Relaxed structures from a DFT study of a single Cu adatom on two layers of pseudomorphic Ta on W(110)

They can include metastable forms and reference structures, such as a clean host or a free molecule. Learned potentials proposed many of the starting structures, and made any amorphous part.

A clean slab (Ta32W48), relaxed in r2SCAN+rVV10 with the first 32 atoms held:
80
Lattice="10.9521 0 0 -3.6507 10.3257 0 0 0 24.4" pbc="T T F"
W 0 0 2
W 2.738 0 2
W 5.476 0 2
W 8.214 0 2
W -0.913 2.581 2
W 1.825 2.581 2
W 4.563 2.581 2
W 7.301 2.581 2
W -1.825 5.163 2
W 0.913 5.163 2
W 3.651 5.163 2
W 6.389 5.163 2
W -2.738 7.744 2
W 0 7.744 2
W 2.738 7.744 2
W 5.476 7.744 2
W 0.913 1.291 4.236
W 3.651 1.291 4.236
W 6.389 1.291 4.236
W 9.127 1.291 4.236
W 0 3.872 4.236
W 2.738 3.872 4.236
W 5.476 3.872 4.236
W 8.214 3.872 4.236
W -0.913 6.454 4.236
W 1.825 6.454 4.236
W 4.563 6.454 4.236
W 7.301 6.454 4.236
W -1.825 9.035 4.236
W 0.913 9.035 4.236
W 3.651 9.035 4.236
W 6.389 9.035 4.236
W 0 0 6.459
W 2.738 0 6.459
W 5.476 0 6.459
W 8.214 0 6.459
W -0.913 2.581 6.459
W 1.825 2.581 6.459
W 4.563 2.581 6.459
W 7.301 2.581 6.459
W -1.825 5.163 6.459
W 0.913 5.163 6.459
W 3.651 5.163 6.459
W 6.389 5.163 6.459
W -2.738 7.744 6.459
W 0 7.744 6.459
W 2.738 7.744 6.459
W 5.476 7.744 6.459
Ta 0.913 1.291 8.754
Ta 3.651 1.291 8.754
Ta 6.389 1.291 8.754
Ta 9.127 1.291 8.754
Ta 0 3.872 8.754
Ta 2.738 3.872 8.754
Ta 5.476 3.872 8.754
Ta 8.214 3.872 8.754
Ta -0.913 6.454 8.754
Ta 1.825 6.454 8.754
Ta 4.563 6.454 8.754
Ta 7.301 6.454 8.754
Ta -1.825 9.035 8.754
Ta 0.913 9.035 8.754
Ta 3.651 9.035 8.754
Ta 6.389 9.035 8.754
Ta 0 0 11.144
Ta 2.738 0 11.144
Ta 5.476 0 11.144
Ta 8.214 0 11.144
Ta -0.913 2.581 11.144
Ta 1.825 2.581 11.144
Ta 4.563 2.581 11.144
Ta 7.301 2.581 11.144
Ta -1.825 5.163 11.144
Ta 0.913 5.163 11.144
Ta 3.651 5.163 11.144
Ta 6.389 5.163 11.144
Ta -2.738 7.744 11.144
Ta 0 7.744 11.144
Ta 2.738 7.744 11.144
Ta 5.476 7.744 11.144

A clean slab (Ta32W48), relaxed in PBEsol with the first 32 atoms held:
80
Lattice="10.9275 0 0 -3.6425 10.3025 0 0 0 24.3451" pbc="T T F"
W 0 0 1.995
W 2.732 0 1.995
W 5.464 0 1.995
W 8.196 0 1.995
W -0.911 2.576 1.995
W 1.821 2.576 1.995
W 4.553 2.576 1.995
W 7.285 2.576 1.995
W -1.821 5.151 1.995
W 0.911 5.151 1.995
W 3.642 5.151 1.995
W 6.374 5.151 1.995
W -2.732 7.727 1.995
W 0 7.727 1.995
W 2.732 7.727 1.995
W 5.464 7.727 1.995
W 0.911 1.288 4.226
W 3.643 1.288 4.226
W 6.374 1.288 4.226
W 9.106 1.288 4.226
W 0 3.863 4.226
W 2.732 3.863 4.226
W 5.464 3.863 4.226
W 8.196 3.863 4.226
W -0.911 6.439 4.226
W 1.821 6.439 4.226
W 4.553 6.439 4.226
W 7.285 6.439 4.226
W -1.821 9.015 4.226
W 0.911 9.015 4.226
W 3.643 9.015 4.226
W 6.374 9.015 4.226
W 0 0 6.443
W 2.732 0 6.443
W 5.464 0 6.443
W 8.196 0 6.443
W -0.911 2.576 6.443
W 1.821 2.576 6.443
W 4.553 2.576 6.443
W 7.285 2.576 6.443
W -1.821 5.151 6.443
W 0.911 5.151 6.443
W 3.642 5.151 6.443
W 6.374 5.151 6.443
W -2.732 7.727 6.443
W 0 7.727 6.443
W 2.732 7.727 6.443
W 5.464 7.727 6.443
Ta 0.911 1.288 8.73
Ta 3.643 1.288 8.73
Ta 6.374 1.288 8.73
Ta 9.106 1.288 8.73
Ta 0 3.863 8.73
Ta 2.732 3.863 8.73
Ta 5.464 3.863 8.73
Ta 8.196 3.863 8.73
Ta -0.911 6.439 8.73
Ta 1.821 6.439 8.73
Ta 4.553 6.439 8.73
Ta 7.285 6.439 8.73
Ta -1.821 9.015 8.73
Ta 0.911 9.015 8.73
Ta 3.643 9.015 8.73
Ta 6.374 9.015 8.73
Ta 0 0 11.099
Ta 2.732 0 11.099
Ta 5.464 0 11.099
Ta 8.196 0 11.099
Ta -0.911 2.576 11.099
Ta 1.821 2.576 11.099
Ta 4.553 2.576 11.099
Ta 7.285 2.576 11.099
Ta -1.821 5.151 11.099
Ta 0.911 5.151 11.099
Ta 3.642 5.151 11.099
Ta 6.374 5.151 11.099
Ta -2.732 7.727 11.099
Ta 0 7.727 11.099
Ta 2.732 7.727 11.099
Ta 5.464 7.727 11.099

A clean slab (Ta32W48), relaxed in RPBE with the first 32 atoms held:
80
Lattice="11.0765 0 0 -3.6922 10.443 0 0 0 24.6772" pbc="T T F"
W 0 0 2.023
W 2.769 0 2.023
W 5.538 0 2.023
W 8.307 0 2.023
W -0.923 2.611 2.023
W 1.846 2.611 2.023
W 4.615 2.611 2.023
W 7.384 2.611 2.023
W -1.846 5.222 2.023
W 0.923 5.222 2.023
W 3.692 5.222 2.023
W 6.461 5.222 2.023
W -2.769 7.832 2.023
W 0 7.832 2.023
W 2.769 7.832 2.023
W 5.538 7.832 2.023
W 0.923 1.305 4.284
W 3.692 1.305 4.284
W 6.461 1.305 4.284
W 9.23 1.305 4.284
W 0 3.916 4.284
W 2.769 3.916 4.284
W 5.538 3.916 4.284
W 8.307 3.916 4.284
W -0.923 6.527 4.284
W 1.846 6.527 4.284
W 4.615 6.527 4.284
W 7.384 6.527 4.284
W -1.846 9.138 4.284
W 0.923 9.138 4.284
W 3.692 9.138 4.284
W 6.461 9.138 4.284
W 0 0 6.533
W 2.769 0 6.533
W 5.538 0 6.533
W 8.307 0 6.533
W -0.923 2.611 6.533
W 1.846 2.611 6.533
W 4.615 2.611 6.533
W 7.384 2.611 6.533
W -1.846 5.222 6.533
W 0.923 5.222 6.533
W 3.692 5.222 6.533
W 6.461 5.222 6.533
W -2.769 7.832 6.533
W 0 7.832 6.533
W 2.769 7.832 6.533
W 5.538 7.832 6.533
Ta 0.923 1.305 8.857
Ta 3.692 1.305 8.857
Ta 6.461 1.305 8.857
Ta 9.23 1.305 8.857
Ta 0 3.916 8.857
Ta 2.769 3.916 8.857
Ta 5.538 3.916 8.857
Ta 8.307 3.916 8.857
Ta -0.923 6.527 8.857
Ta 1.846 6.527 8.857
Ta 4.615 6.527 8.857
Ta 7.384 6.527 8.857
Ta -1.846 9.138 8.857
Ta 0.923 9.138 8.857
Ta 3.692 9.138 8.857
Ta 6.461 9.138 8.857
Ta 0 0 11.274
Ta 2.769 0 11.274
Ta 5.538 0 11.274
Ta 8.307 0 11.274
Ta -0.923 2.611 11.274
Ta 1.846 2.611 11.274
Ta 4.615 2.611 11.274
Ta 7.384 2.611 11.274
Ta -1.846 5.222 11.274
Ta 0.923 5.222 11.274
Ta 3.692 5.222 11.274
Ta 6.461 5.222 11.274
Ta -2.769 7.832 11.274
Ta 0 7.832 11.274
Ta 2.769 7.832 11.274
Ta 5.538 7.832 11.274
